Relaxed structures from a DFT study of gaseous CF3O; name: trifluoromethoxy radical

They can include metastable forms and fragments. An ion may have rearranged or come apart. Learned potentials proposed many of the starting structures.

The neutral form of the molecule with SMILES FC(F)(F)[O] (1 C, 3 F and 1 O atoms, doublet), relaxed in ωB97X-D3(BJ):
5
pbc="F F F"
F -0.841 -0.48 -0.924
C -0.001 -0.014 -0.001
F -0.23 1.285 0.201
F -0.224 -0.69 1.125
O 1.295 -0.101 -0.4

The cation of the molecule with SMILES FC(F)(F)[O] (1 C, 3 F and 1 O atoms, charge +1, triplet), relaxed in ωB97X-D3(BJ):
5
pbc="F F F"
F -0.885 -0.441 -0.886
C -0.294 0.047 0.104
F -0.22 1.293 0.204
F -0.195 -0.645 1.143
O 1.594 -0.254 -0.565

The anion of the molecule with SMILES FC(F)(F)[O] (1 C, 3 F and 1 O atoms, charge -1, singlet), relaxed in ωB97X-D3(BJ):
5
pbc="F F F"
F -0.643 -0.501 -1.097
C 0.143 -0.018 -0.009
F -0.337 1.321 0.099
F -0.514 -0.633 1.096
O 1.351 -0.168 -0.089
